Relaxed surfaces of NaInTe2 (I4/mcm)

Miller indices refer to the conventional cell with roughly a = 8.3 Å, c = 7.3 Å. A slab's termination, or an adsorbate's site, needn't be the most stable one. Unless it was free, the lattice is the bulk crystal's, which may come from another functional.

A (100) slab (6 In, 6 Na and 12 Te atoms), relaxed in r2SCAN:
24
Lattice="7.25 0 0 0 8.3809 0 0 0 26.2678" pbc="T T F"
Te 3.625 1.683 7.306
Te 0 6.698 7.306
In 1.813 0 8.651
In 5.438 0 8.651
Na 1.813 4.19 9.224
Na 5.438 4.19 9.224
Te 0 1.543 10.226
Te 3.625 6.838 10.226
Te 3.625 2.601 11.656
Te 0 5.78 11.656
Na 1.813 0 13.134
Na 5.438 0 13.134
In 1.813 4.19 13.134
In 5.438 4.19 13.134
Te 0 2.601 14.612
Te 3.625 5.78 14.612
Te 3.625 1.543 16.041
Te 0 6.838 16.041
Na 1.813 4.19 17.044
Na 5.438 4.19 17.044
In 1.813 0 17.617
In 5.438 0 17.617
Te 0 1.683 18.961
Te 3.625 6.698 18.961

A (110) slab (12 In, 12 Na and 24 Te atoms), relaxed in r2SCAN:
48
Lattice="7.25 0 0 0 11.8524 0 0 0 32.5987" pbc="T T F"
Na 5.438 0 8.108
Te 6.955 2.963 8.103
Na 5.438 5.926 8.108
Te 3.92 8.889 8.103
In 1.648 2.963 10.176
In 1.977 8.889 10.176
Te 3.497 0.83 10.387
In 5.32 2.963 10.434
Te 3.497 5.096 10.387
Te 0.128 6.756 10.387
In 5.555 8.889 10.434
Te 0.128 11.023 10.387
Te 7.236 2.963 12.482
Te 3.639 8.889 12.482
Na 1.813 0 13.265
Na 1.813 5.926 13.265
Na 5.438 0 13.434
Na 5.438 5.926 13.434
Te 3.615 2.963 14.131
Te 0.01 8.889 14.131
Te 7.243 0.799 16.299
In 1.808 2.963 16.299
In 5.424 2.963 16.299
Te 7.243 5.127 16.299
Te 3.632 6.725 16.299
In 1.817 8.889 16.299
In 5.451 8.889 16.299
Te 3.632 11.053 16.299
Te 3.615 2.963 18.468
Te 0.01 8.889 18.468
Na 5.438 0 19.165
Na 5.438 5.926 19.165
Na 1.813 0 19.333
Na 1.813 5.926 19.333
Te 7.236 2.963 20.117
Te 3.639 8.889 20.117
Te 3.497 0.83 22.212
In 5.32 2.963 22.164
Te 3.497 5.096 22.212
Te 0.128 6.756 22.212
In 5.555 8.889 22.164
Te 0.128 11.023 22.212
In 1.648 2.963 22.422
In 1.977 8.889 22.422
Na 5.438 0 24.491
Te 6.955 2.963 24.496
Na 5.438 5.926 24.491
Te 3.92 8.889 24.496

A (110) slab (16 In, 16 Na and 32 Te atoms), relaxed in r2SCAN with the first 24 atoms held:
64
Lattice="7.25 0 0 0 11.8524 0 0 0 38.5249" pbc="T T F"
Te 0 0.794 16.299
In 1.813 2.963 16.299
In 5.438 2.963 16.299
Te 0 5.132 16.299
Te 3.625 6.721 16.299
In 1.813 8.889 16.299
In 5.438 8.889 16.299
Te 3.625 11.058 16.299
Te 3.625 2.963 18.468
Te 0 8.889 18.468
Na 1.813 0 19.262
Na 5.438 0 19.262
Na 1.813 5.926 19.262
Na 5.438 5.926 19.262
Te 0 2.963 20.057
Te 3.625 8.889 20.057
Te 3.625 0.794 22.226
In 1.813 2.963 22.226
In 5.438 2.963 22.226
Te 3.625 5.132 22.226
Te 0 6.721 22.226
In 1.813 8.889 22.226
In 5.438 8.889 22.226
Te 0 11.058 22.226
Na 5.438 0 8.108
Te 6.954 2.963 8.109
Na 5.438 5.926 8.108
Te 3.921 8.889 8.109
In 1.65 2.963 10.179
In 1.975 8.889 10.179
Te 3.499 0.828 10.393
In 5.321 2.963 10.442
Te 3.499 5.098 10.393
Te 0.126 6.754 10.393
In 5.554 8.889 10.442
Te 0.126 11.024 10.393
Te 7.242 2.963 12.487
Te 3.633 8.889 12.487
Na 1.813 0 13.296
Na 1.813 5.926 13.296
Na 5.438 0 13.403
Na 5.438 5.926 13.403
Te 3.625 2.963 14.135
Te 0 8.889 14.135
Te 0 2.963 24.39
Te 3.625 8.889 24.39
Na 1.813 0 25.122
Na 1.813 5.926 25.122
Na 5.438 0 25.229
Na 5.438 5.926 25.229
Te 3.617 2.963 26.038
Te 0.008 8.889 26.038
Te 7.124 0.828 28.132
In 1.696 2.963 28.082
Te 7.124 5.098 28.132
Te 3.751 6.754 28.132
In 1.929 8.889 28.082
Te 3.751 11.024 28.132
In 5.275 2.963 28.346
In 5.6 8.889 28.346
Na 1.813 0 30.417
Te 3.329 2.963 30.416
Na 1.813 5.926 30.417
Te 0.296 8.889 30.416

A (100) slab (10 In, 10 Na and 20 Te atoms), relaxed in r2SCAN with the first 12 atoms held:
40
Lattice="7.25 0 0 0 8.3809 0 0 0 34.6488" pbc="T T F"
Te 0 2.657 14.667
Te 3.625 5.724 14.667
Te 3.625 1.533 15.791
Te 0 6.847 15.791
In 1.813 0 17.324
In 5.438 0 17.324
Na 1.813 4.19 17.324
Na 5.438 4.19 17.324
Te 0 1.533 18.858
Te 3.625 6.847 18.858
Te 3.625 2.657 19.981
Te 0 5.724 19.981
Te 3.625 1.677 7.319
Te 0 6.704 7.319
In 1.813 0 8.672
In 5.438 0 8.672
Na 1.813 4.19 9.255
Na 5.438 4.19 9.255
Te 0 1.533 10.259
Te 3.625 6.848 10.259
Te 3.625 2.631 11.637
Te 0 5.75 11.637
Na 1.813 0 13.048
Na 5.438 0 13.048
In 1.813 4.19 13.157
In 5.438 4.19 13.157
In 1.813 4.19 21.492
In 5.438 4.19 21.492
Na 1.813 0 21.601
Na 5.438 0 21.601
Te 0 2.631 23.012
Te 3.625 5.75 23.012
Te 3.625 1.533 24.389
Te 0 6.848 24.389
Na 1.813 4.19 25.394
Na 5.438 4.19 25.394
In 1.813 0 25.977
In 5.438 0 25.977
Te 0 1.677 27.33
Te 3.625 6.704 27.33
